Relaxed structures: I-42d CuAlS2(103) on Pcca BiGaO3(100)

2 cells of CuAlS2(103) on 2 of BiGaO3(100), with [010] along [010]; the film is strained by +4.2% and −2.5% in the plane and +0.0% along its normal. The learned potential PET-MAD placed the film on the substrate, for up to three pairs of terminations. DFT then relaxed up to 6 Å on each side of the interface, with the rest of the substrate held and the rest of the film rigid, and the same atoms of each slab alone.

The interface (28 Al, 28 Bi, 28 Cu, 28 Ga, 84 O and 56 S atoms), relaxed in r2SCAN+rVV10:
252
Lattice="5.1431 0 0 0 19.7557 0 0 0 51.84" pbc="T T F"
O 3.679 4.163 6.529
O 3.679 14.041 6.529
O 3.116 6.975 6.635
O 3.116 16.853 6.635
O 1.654 9.649 6.651
O 1.654 19.527 6.651
Bi 4.786 5.827 6.981
Bi 4.786 15.705 6.981
Bi 0.261 1.045 7.414
Bi 0.261 10.923 7.414
Ga 2.668 8.46 7.552
Ga 2.668 18.338 7.552
Ga 2.75 3.908 8.055
Ga 2.75 13.786 8.055
O 0.973 4.083 8.232
O 4.213 9.347 8.164
O 0.973 13.961 8.232
O 4.213 19.225 8.164
O 3.402 2.423 8.927
O 3.402 12.301 8.927
O 3.691 5.306 9.134
O 3.691 15.184 9.134
O 1.954 7.8 9.158
O 1.954 17.678 9.158
O 1.083 0.722 9.409
O 1.083 10.6 9.409
Bi 0.038 8.764 10.146
Bi 0.038 18.642 10.146
Ga 2.596 1.407 10.242
Bi 0.042 3.749 10.207
Ga 2.566 6.405 10.213
Ga 2.596 11.284 10.242
Bi 0.042 13.627 10.207
Ga 2.566 16.283 10.213
O 1.085 5.54 10.898
O 1.085 15.417 10.898
O 3.913 0.478 11.09
O 3.913 10.356 11.09
O 1.838 2.521 11.539
O 1.838 12.399 11.539
O 3.322 7.296 11.659
O 3.322 17.174 11.659
O 3.956 4.435 12.064
O 1.187 9.374 12.064
O 3.956 14.313 12.064
O 1.187 19.252 12.064
Bi 0 1.125 12.905
Ga 2.572 3.549 12.905
Bi 0 6.064 12.905
Ga 2.572 8.488 12.905
Bi 0 11.003 12.905
Ga 2.572 13.427 12.905
Bi 0 15.942 12.905
Ga 2.572 18.365 12.905
O 1.187 4.435 13.746
O 3.956 9.374 13.746
O 1.187 14.313 13.746
O 3.956 19.252 13.746
O 3.289 2.47 14.258
O 1.854 7.408 14.258
O 3.289 12.347 14.258
O 1.854 17.286 14.258
O 1.187 0.504 14.77
O 3.956 5.443 14.77
O 1.187 10.382 14.77
O 3.956 15.32 14.77
Ga 2.572 1.39 15.611
Bi 0 3.814 15.611
Ga 2.572 6.329 15.611
Bi 0 8.753 15.611
Ga 2.572 11.268 15.611
Bi 0 13.692 15.611
Ga 2.572 16.207 15.611
Bi 0 18.631 15.611
O 3.956 0.504 16.453
O 1.187 5.443 16.453
O 3.956 10.382 16.453
O 1.187 15.32 16.453
O 1.854 2.47 16.965
O 3.289 7.408 16.965
O 1.854 12.347 16.965
O 3.289 17.286 16.965
O 3.956 4.435 17.477
O 1.187 9.374 17.477
O 3.956 14.313 17.477
O 1.187 19.252 17.477
Bi 0 1.125 18.318
Ga 2.572 3.549 18.318
Bi 0 6.064 18.318
Ga 2.572 8.488 18.318
Bi 0 11.003 18.318
Ga 2.572 13.427 18.318
Bi 0 15.942 18.318
Ga 2.572 18.365 18.318
O 1.187 4.435 19.159
O 3.956 9.374 19.159
O 1.187 14.313 19.159
O 3.956 19.252 19.159
O 1.815 17.25 19.617
O 3.262 2.453 19.693
O 1.785 7.456 19.698
O 3.276 12.331 19.66
O 1.314 10.331 20.004
O 3.815 5.395 20.091
O 1.194 0.502 20.161
O 4.128 15.433 20.23
Ga 2.627 16.207 20.905
Bi 5.009 3.807 20.997
Ga 2.454 6.261 20.971
Bi 0.124 8.879 21.002
Bi 0.062 13.637 21.011
Ga 2.532 1.383 21.06
Ga 2.61 11.187 21.052
Bi 5.095 18.721 21.066
O 4.288 10.761 21.818
O 0.967 5.561 21.885
O 1.613 15.067 21.948
O 3.929 0.592 22.023
O 1.616 2.487 22.243
O 1.78 12.439 22.156
O 3.257 17.418 22.151
O 3.272 7.183 22.342
O 1.684 9.671 22.45
O 3.778 4.405 22.862
O 1.23 19.425 22.925
O 4.337 14.423 22.954
Ga 2.631 13.732 23.151
Ga 2.347 3.523 23.532
Ga 2.641 8.508 23.5
Ga 2.601 18.393 23.521
Bi 4.904 6.127 23.708
Bi 0.132 10.805 23.822
Bi 0.427 16.079 23.86
Bi 5.132 0.89 24.142
O 4.271 9.008 24.078
O 0.964 4.363 24.494
O 1.846 14.67 24.615
O 4.071 18.819 24.551
O 1.471 7.821 24.734
S 3.233 12.199 24.903
O 2.041 17.503 25.058
S 2.624 2.147 25.423
Al 2.975 14.185 25.901
Al 1.577 4.07 26.119
Al 3.441 17.919 26.12
S 4.569 15.804 26.292
S 2.959 5.812 26.382
Al 1.726 7.746 26.452
S 2.752 9.685 26.955
S 5.027 19.575 26.977
Cu 3.922 1.766 27.355
S 0.095 3.621 27.734
Cu 1.605 11.389 27.802
S 2.238 13.594 27.906
Cu 1.005 15.658 28.049
S 0.214 7.516 28.239
S 2.449 17.438 28.248
Cu 4.143 5.57 28.306
Al 3.97 9.268 28.758
Al 1.203 19.24 28.755
S 2.525 1.327 29.141
S 5.022 11.243 29.182
Al 3.802 13.159 29.495
Al 1.342 3.196 29.559
S 2.571 5.089 29.898
S 5.002 15.027 29.943
Cu 3.727 16.992 30.116
Cu 1.293 7.002 30.214
S 2.625 8.889 30.567
S 5.12 18.792 30.604
Cu 1.322 10.784 30.939
Cu 3.871 0.931 30.967
S 5.107 2.86 31.303
S 2.535 12.738 31.303
Al 3.858 4.733 31.683
Al 1.286 14.611 31.683
S 5.083 6.62 32.053
S 2.512 16.498 32.053
Al 3.858 8.508 32.415
Al 1.286 18.386 32.415
S 2.536 0.505 32.795
S 5.107 10.383 32.795
Cu 1.29 2.431 33.137
Cu 3.862 12.309 33.137
S 2.578 4.324 33.501
S 0.006 14.202 33.501
Cu 1.3 6.215 33.871
Cu 3.872 16.092 33.871
S 2.535 8.15 34.209
S 5.107 18.028 34.209
Al 3.858 0.146 34.589
Al 1.286 10.024 34.589
S 5.083 2.032 34.959
S 2.512 11.91 34.959
Al 3.858 3.921 35.321
Al 1.286 13.799 35.321
S 5.107 5.795 35.701
S 2.536 15.673 35.701
Cu 3.862 7.721 36.043
Cu 1.29 17.599 36.043
S 0.006 9.614 36.407
S 2.578 19.492 36.407
Cu 1.3 1.627 36.777
Cu 3.872 11.505 36.777
S 2.535 3.562 37.115
S 5.107 13.44 37.115
Al 1.286 5.436 37.495
Al 3.858 15.314 37.495
S 2.512 7.322 37.865
S 5.083 17.2 37.865
Al 1.286 9.211 38.227
Al 3.858 19.089 38.227
S 5.107 1.208 38.607
S 2.536 11.085 38.607
Cu 3.862 3.133 38.949
Cu 1.29 13.011 38.949
S 0.006 5.027 39.313
S 2.578 14.905 39.313
Cu 3.872 6.917 39.683
Cu 1.3 16.795 39.683
S 5.107 8.852 40.021
S 2.535 18.73 40.021
Al 1.273 0.843 40.384
Al 3.844 10.72 40.384
S 2.532 2.696 40.769
S 5.103 12.574 40.769
Al 1.267 4.573 41.143
Al 3.838 14.451 41.143
S 2.563 6.417 41.503
S 5.135 16.295 41.503
Cu 1.329 8.357 41.846
Cu 3.901 18.235 41.846
S 5.139 0.414 42.215
S 2.567 10.291 42.215
Cu 3.609 2.225 42.756
Cu 1.038 12.103 42.756
S 5.098 4.15 42.92
S 2.526 14.028 42.92
Al 3.783 5.99 43.401
Al 1.212 15.868 43.401
Al 1.73 0.244 43.62
S 5.008 7.986 43.624
Al 4.302 10.122 43.62
S 2.437 17.864 43.624
Cu 1.751 3.808 44.279
Cu 4.323 13.686 44.279
Cu 1.387 6.955 44.696
Cu 3.959 16.833 44.696
S 2.641 1.796 44.765
S 0.069 11.674 44.765
S 2.815 5.528 45.32
S 0.243 15.406 45.32

The strained slab of I-42d CuAlS2(103) alone (28 Al, 28 Cu and 56 S atoms), relaxed in r2SCAN+rVV10:
112
Lattice="5.1431 0 0 0 19.7557 0 0 0 33.6" pbc="T T F"
S 2.647 2.297 6.711
S 0.075 12.175 6.711
S 2.501 5.96 7.563
S 5.073 15.838 7.563
Al 1.731 3.841 7.795
Al 4.302 13.719 7.795
S 2.482 9.645 8.515
S 5.054 19.523 8.515
Cu 3.529 1.907 8.705
Al 1.649 7.628 8.716
Cu 0.958 11.785 8.705
Al 4.221 17.506 8.716
S 5.132 3.662 9.225
S 2.561 13.54 9.225
Cu 3.713 5.542 9.488
Cu 1.141 15.42 9.488
S 4.994 7.422 9.987
S 2.423 17.3 9.987
Al 3.821 9.406 10.279
Al 1.25 19.284 10.279
S 2.53 1.351 10.687
S 5.102 11.229 10.686
Al 1.24 3.195 11.034
Al 3.811 13.073 11.034
S 2.519 5.051 11.429
S 5.09 14.929 11.429
Cu 1.288 7.007 11.736
Cu 3.86 16.885 11.736
S 2.579 8.894 12.131
S 0.008 18.772 12.131
Cu 3.857 0.889 12.507
Cu 1.286 10.767 12.507
S 5.102 2.812 12.843
S 2.53 12.69 12.843
Al 3.853 4.686 13.223
Al 1.281 14.564 13.223
S 5.078 6.572 13.593
S 2.506 16.45 13.593
Al 3.853 8.461 13.955
Al 1.281 18.339 13.955
S 2.53 0.458 14.335
S 5.102 10.335 14.335
Cu 1.285 2.384 14.677
Cu 3.857 12.261 14.677
S 2.572 4.277 15.041
S 0.001 14.155 15.041
Cu 1.295 6.167 15.411
Cu 3.866 16.045 15.411
S 2.53 8.102 15.749
S 5.102 17.98 15.749
Al 3.853 0.098 16.129
Al 1.281 9.976 16.129
S 5.078 1.985 16.499
S 2.506 11.863 16.499
Al 3.853 3.873 16.861
Al 1.281 13.751 16.861
S 5.102 5.748 17.241
S 2.53 15.626 17.241
Cu 3.857 7.674 17.583
Cu 1.285 17.552 17.583
S 0.001 9.567 17.947
S 2.572 19.445 17.947
Cu 1.295 1.579 18.317
Cu 3.866 11.457 18.317
S 2.53 3.514 18.655
S 5.102 13.392 18.655
Al 1.281 5.388 19.035
Al 3.853 15.266 19.035
S 2.506 7.275 19.405
S 5.078 17.153 19.405
Al 1.281 9.163 19.767
Al 3.853 19.041 19.767
S 5.102 1.16 20.147
S 2.53 11.038 20.147
Cu 3.857 3.086 20.489
Cu 1.285 12.964 20.489
S 0.001 4.979 20.853
S 2.572 14.857 20.853
Cu 3.866 6.869 21.223
Cu 1.295 16.747 21.223
S 5.102 8.805 21.561
S 2.53 18.683 21.561
Al 1.268 0.795 21.924
Al 3.839 10.673 21.924
S 2.527 2.649 22.309
S 5.098 12.527 22.309
Al 1.262 4.526 22.683
Al 3.833 14.403 22.683
S 2.558 6.369 23.043
S 5.129 16.247 23.043
Cu 1.324 8.31 23.386
Cu 3.896 18.187 23.386
S 5.134 0.366 23.755
S 2.562 10.244 23.755
Cu 3.604 2.178 24.296
Cu 1.033 12.056 24.296
S 5.092 4.102 24.46
S 2.521 13.98 24.46
Al 3.778 5.942 24.941
Al 1.207 15.82 24.941
Al 1.725 0.197 25.16
S 5.003 7.939 25.165
Al 4.297 10.075 25.16
S 2.432 17.817 25.165
Cu 1.746 3.761 25.819
Cu 4.318 13.639 25.819
Cu 1.382 6.907 26.236
Cu 3.954 16.785 26.236
S 2.636 1.749 26.305
S 0.064 11.626 26.305
S 2.81 5.48 26.86
S 0.238 15.358 26.86

The interface (28 Al, 28 Bi, 28 Cu, 28 Ga, 84 O and 56 S atoms), relaxed in r2SCAN+rVV10:
252
Lattice="5.1431 0 0 0 19.7557 0 0 0 53.76" pbc="T T F"
O 3.679 4.163 7.223
O 3.679 14.041 7.223
O 3.116 6.975 7.33
O 1.654 9.649 7.345
O 3.116 16.853 7.33
O 1.654 19.527 7.345
Bi 4.786 5.827 7.676
Bi 4.786 15.705 7.676
Bi 0.261 1.045 8.108
Bi 0.261 10.923 8.108
Ga 2.668 8.46 8.247
Ga 2.668 18.338 8.247
Ga 2.75 3.908 8.75
Ga 2.75 13.786 8.75
O 0.973 4.083 8.927
O 4.213 9.347 8.859
O 0.973 13.961 8.927
O 4.213 19.225 8.859
O 3.402 2.423 9.621
O 3.402 12.301 9.621
O 3.691 5.306 9.829
O 3.691 15.184 9.829
O 1.954 7.8 9.853
O 1.954 17.678 9.853
O 1.083 0.722 10.103
O 1.083 10.6 10.103
Bi 0.038 8.764 10.841
Bi 0.038 18.642 10.841
Ga 2.596 1.407 10.937
Bi 0.042 3.749 10.902
Ga 2.566 6.405 10.908
Ga 2.596 11.284 10.937
Bi 0.042 13.627 10.902
Ga 2.566 16.283 10.908
O 1.085 5.54 11.593
O 1.085 15.417 11.593
O 3.913 0.478 11.784
O 3.913 10.356 11.784
O 1.838 2.521 12.234
O 1.838 12.399 12.234
O 3.322 7.296 12.354
O 3.322 17.174 12.354
O 3.956 4.435 12.758
O 1.187 9.374 12.758
O 3.956 14.313 12.758
O 1.187 19.252 12.758
Bi 0 1.125 13.6
Ga 2.572 3.549 13.6
Bi 0 6.064 13.6
Ga 2.572 8.488 13.6
Bi 0 11.003 13.6
Ga 2.572 13.427 13.6
Bi 0 15.942 13.6
Ga 2.572 18.365 13.6
O 1.187 4.435 14.441
O 3.956 9.374 14.441
O 1.187 14.313 14.441
O 3.956 19.252 14.441
O 3.289 2.47 14.953
O 1.854 7.408 14.953
O 3.289 12.347 14.953
O 1.854 17.286 14.953
O 1.187 0.504 15.465
O 3.956 5.443 15.465
O 1.187 10.382 15.465
O 3.956 15.32 15.465
Ga 2.572 1.39 16.306
Bi 0 3.814 16.306
Ga 2.572 6.329 16.306
Bi 0 8.753 16.306
Ga 2.572 11.268 16.306
Bi 0 13.692 16.306
Ga 2.572 16.207 16.306
Bi 0 18.631 16.306
O 3.956 0.504 17.147
O 1.187 5.443 17.147
O 3.956 10.382 17.147
O 1.187 15.32 17.147
O 1.854 2.47 17.66
O 3.289 7.408 17.66
O 1.854 12.347 17.66
O 3.289 17.286 17.66
O 3.956 4.435 18.172
O 1.187 9.374 18.172
O 3.956 14.313 18.172
O 1.187 19.252 18.172
Bi 0 1.125 19.013
Ga 2.572 3.549 19.013
Bi 0 6.064 19.013
Ga 2.572 8.488 19.013
Bi 0 11.003 19.013
Ga 2.572 13.427 19.013
Bi 0 15.942 19.013
Ga 2.572 18.365 19.013
O 1.187 4.435 19.854
O 3.956 9.374 19.854
O 1.187 14.313 19.854
O 3.956 19.252 19.854
O 3.273 2.45 20.319
O 1.826 7.385 20.324
O 3.269 12.374 20.37
O 1.815 17.281 20.355
O 1.274 10.356 20.811
O 1.09 0.489 20.915
O 4.13 5.566 20.979
O 4.05 15.529 21.055
Ga 2.483 1.427 21.64
Ga 2.673 6.449 21.664
Ga 2.577 11.274 21.727
Bi 5.063 13.697 21.682
Bi 0.083 3.838 21.773
Bi 0.063 8.829 21.791
Ga 2.506 16.301 21.771
Bi 5.043 18.685 21.817
O 3.764 0.47 22.483
O 4.127 10.622 22.541
O 1.586 5.276 22.59
O 1.418 15.039 22.592
O 3.31 7.606 22.935
O 1.887 2.559 22.985
O 1.72 12.335 22.989
O 2.787 17.352 23.267
O 1.413 9.597 23.571
O 4.042 14.036 23.724
O 0.807 19.475 23.747
Ga 2.564 4.083 23.752
O 4.361 4.335 23.768
Ga 2.244 13.865 23.905
Ga 2.746 8.588 24.392
Bi 0.095 11.066 24.436
Bi 4.515 1.123 24.506
Ga 2.038 18.377 24.62
Bi 5.024 15.796 24.759
Bi 0.377 6.073 25.012
O 4.239 9.293 25.133
O 1.858 4.632 25.302
O 1.277 14.367 25.336
O 3.4 19.337 25.352
O 2.1 7.559 25.794
O 1.009 17.672 26.033
S 3.12 12.016 26.517
S 0.924 1.871 26.701
Cu 2.405 0.36 27.009
Cu 4.328 10.203 27.014
S 3.683 15.88 27.046
Cu 1.89 3.893 27.282
Cu 4.251 13.746 27.437
Al 1.872 7.564 27.543
Al 0.034 17.572 27.483
S 0.53 5.754 27.581
S 0.917 9.563 28.147
Al 2.125 11.497 28.428
S 3.844 19.246 28.372
Al 4.824 1.507 28.52
S 3.451 3.358 28.815
S 0.876 13.353 28.814
Cu 2.372 15.164 28.956
Cu 4.456 5.332 29.432
S 3.269 7.304 29.405
S 1.067 17.041 29.457
Cu 4.584 9.145 29.873
Cu 2.173 18.991 29.957
S 3.439 11.127 30.242
S 0.972 1.181 30.328
Al 2.159 3.069 30.638
Al 4.733 12.968 30.629
S 0.916 4.948 31.008
S 3.519 14.846 30.952
Al 2.138 6.848 31.325
Al 4.824 16.699 31.26
S 0.857 8.7 31.694
S 3.542 18.533 31.761
Cu 4.726 0.735 32.066
Cu 2.155 10.613 32.066
S 3.439 2.628 32.429
S 0.868 12.506 32.429
Cu 4.717 4.518 32.8
Cu 2.145 14.396 32.8
S 3.482 6.454 33.138
S 0.91 16.331 33.138
Al 4.73 8.327 33.518
Al 2.159 18.205 33.518
S 0.934 0.336 33.888
S 3.505 10.214 33.888
Al 2.159 2.225 34.249
Al 4.731 12.102 34.249
S 0.909 4.099 34.63
S 3.481 13.977 34.63
Cu 2.155 6.025 34.972
Cu 4.726 15.903 34.972
S 0.868 7.918 35.335
S 3.439 17.796 35.335
Cu 2.145 9.808 35.706
Cu 4.717 19.686 35.706
S 3.482 1.866 36.044
S 0.91 11.744 36.044
Al 4.73 3.74 36.424
Al 2.159 13.617 36.424
S 3.505 5.626 36.794
S 0.934 15.504 36.794
Al 4.731 7.515 37.155
Al 2.159 17.392 37.155
S 3.481 9.389 37.536
S 0.909 19.267 37.536
Cu 2.155 1.437 37.878
Cu 4.726 11.315 37.878
S 0.868 3.33 38.241
S 3.439 13.208 38.241
Cu 2.145 5.221 38.612
Cu 4.717 15.099 38.612
S 0.91 7.156 38.95
S 3.482 17.034 38.95
Al 2.159 9.03 39.33
Al 4.73 18.907 39.33
S 3.505 1.038 39.7
S 0.934 10.916 39.7
Al 4.731 2.927 40.061
Al 2.159 12.805 40.061
S 3.481 4.801 40.442
S 0.909 14.679 40.442
Cu 4.726 6.727 40.784
Cu 2.155 16.605 40.784
S 3.433 8.59 41.149
S 0.862 18.468 41.149
Cu 2.119 0.597 41.575
Cu 4.691 10.475 41.575
S 0.928 2.563 41.85
S 3.499 12.441 41.85
Al 2.206 4.415 42.243
Al 4.777 14.292 42.243
S 0.909 6.26 42.597
S 3.48 16.138 42.597
Al 2.182 8.094 43.006
Al 4.753 17.972 43.006
S 3.595 0.2 43.291
S 1.024 10.078 43.291
Cu 4.927 2.069 43.791
Cu 2.355 11.947 43.791
S 3.458 3.932 44.048
S 0.886 13.81 44.048
Al 4.358 9.865 44.545
Al 1.787 19.743 44.545
Cu 5.085 5.65 44.571
Cu 2.513 15.528 44.571
S 3.526 7.854 44.759
S 0.955 17.731 44.759
Al 1.719 3.748 45.489
Al 4.291 13.626 45.489
S 0.944 1.637 45.734
S 3.516 11.515 45.734
S 0.817 5.309 46.557
S 3.389 15.187 46.557

The strained slab of I-42d CuAlS2(103) alone (28 Al, 28 Cu and 56 S atoms), relaxed in r2SCAN+rVV10:
112
Lattice="5.1431 0 0 0 19.7557 0 0 0 33.6" pbc="T T F"
S 0.607 2.125 6.719
S 3.178 12.003 6.719
Cu 2.039 0.687 7.328
S 0.762 5.842 7.281
Cu 4.61 10.565 7.328
S 3.333 15.72 7.282
Cu 1.679 3.833 7.753
Cu 4.25 13.711 7.753
Al 1.68 7.392 8.431
S 1.001 9.543 8.39
Al 4.252 17.27 8.431
S 3.572 19.42 8.39
Al 4.799 1.656 8.646
Al 2.227 11.534 8.646
S 3.471 3.485 9.124
S 0.899 13.363 9.124
Cu 4.951 5.386 9.294
Cu 2.379 15.264 9.295
S 3.421 7.233 9.824
S 0.849 17.111 9.824
Cu 4.693 9.183 10.17
Cu 2.122 19.061 10.17
S 0.872 1.228 10.543
S 3.443 11.106 10.543
Al 2.163 3.072 10.911
Al 4.734 12.95 10.911
S 0.898 4.947 11.288
S 3.47 14.825 11.288
Al 2.156 6.803 11.666
Al 4.728 16.681 11.666
S 0.884 8.671 12.017
S 3.456 18.548 12.017
Cu 4.714 0.718 12.375
Cu 2.142 10.596 12.375
S 3.426 2.611 12.738
S 0.855 12.489 12.738
Cu 4.704 4.502 13.109
Cu 2.132 14.379 13.109
S 3.469 6.437 13.447
S 0.897 16.315 13.447
Al 4.718 8.31 13.826
Al 2.146 18.188 13.826
S 0.921 0.319 14.197
S 3.492 10.197 14.197
Al 2.146 2.208 14.558
Al 4.718 12.086 14.558
S 0.897 4.082 14.939
S 3.468 13.96 14.939
Cu 2.142 6.008 15.281
Cu 4.714 15.886 15.281
S 0.855 7.901 15.644
S 3.426 17.779 15.644
Cu 2.132 9.792 16.015
Cu 4.704 19.669 16.015
S 3.469 1.849 16.352
S 0.897 11.727 16.352
Al 4.718 3.723 16.732
Al 2.146 13.601 16.732
S 3.492 5.609 17.103
S 0.921 15.487 17.103
Al 4.718 7.498 17.464
Al 2.146 17.376 17.464
S 3.468 9.372 17.845
S 0.897 19.25 17.845
Cu 2.142 1.42 18.186
Cu 4.714 11.298 18.186
S 0.855 3.314 18.55
S 3.426 13.191 18.55
Cu 2.132 5.204 18.921
Cu 4.704 15.082 18.921
S 0.897 7.139 19.258
S 3.469 17.017 19.258
Al 2.146 9.013 19.638
Al 4.718 18.891 19.638
S 3.492 1.022 20.009
S 0.921 10.899 20.009
Al 4.718 2.91 20.37
Al 2.146 12.788 20.37
S 3.468 4.785 20.75
S 0.897 14.662 20.75
Cu 4.714 6.71 21.092
Cu 2.142 16.588 21.092
S 3.421 8.573 21.458
S 0.849 18.451 21.458
Cu 2.106 0.58 21.883
Cu 4.678 10.458 21.883
S 0.915 2.546 22.159
S 3.486 12.424 22.159
Al 2.193 4.398 22.552
Al 4.764 14.276 22.552
S 0.896 6.244 22.906
S 3.467 16.122 22.906
Al 2.169 8.077 23.315
Al 4.741 17.955 23.315
S 3.582 0.183 23.6
S 1.011 10.061 23.6
Cu 4.914 2.052 24.1
Cu 2.342 11.93 24.1
S 3.445 3.915 24.357
S 0.874 13.793 24.357
Cu 5.072 5.633 24.88
Al 4.346 9.848 24.854
Cu 2.501 15.511 24.88
Al 1.774 19.726 24.854
S 3.513 7.837 25.068
S 0.942 17.715 25.068
Al 1.706 3.731 25.798
Al 4.278 13.609 25.798
S 0.931 1.62 26.043
S 3.503 11.498 26.043
S 0.804 5.292 26.866
S 3.376 15.17 26.866
